Computed properties of LiBSTe (Pmm2)

The formula and the starting structure were drawn at random, so another structure may well be more stable.

We optimised the atoms and lattice with plane-wave PBEsol in VASP, keeping the symmetry.

Computing times, on virtual CPUs of a shared server
Method | k-points | One run
PBEsol (VASP) | 12×9×7 | 41 s on 1 CPU
LAK (VASP) | 12×9×7 | 2.9 min on 1 CPU
One run is the wall time to compute the 4-atom cell from scratch, at fixed geometry with those k-points, plus any analysis of its bands, orbitals and charges, which differs between methods.

The density of states is a broadened average over interpolated bands, and can be 20% or more from the value at the Fermi level itself. The formation energy's elemental references include the S8 molecule. The Fermi velocity is from interpolated bands, which at times puts it 10 to 20% too low.

{"space_group": "Pmm2 (No. 25)", "abc_angstrom": [3.121, 4.117, 5.801], "angles": [90, 90, 90], "sites": [["Li", "1a", 0, 0, 0.2762], ["B", "1d", 0.5, 0.5, 0.8743], ["S", "1b", 0, 0.5, 0.0704], ["Te", "1c", 0.5, 0, 0.6718]]}

Property | PBEsol
Formation energy (eV/atom) | −0.335
Volume per atom (Å³) | 18.63
Density of states at E_F (states/eV per atom) | 0.17
Mean Fermi velocity (10⁵ m/s) | 9.6

It has no band gap in PBEsol. The machine-learned potential SevenNet-l3i5 has no result, as it relaxes the parent to another structure.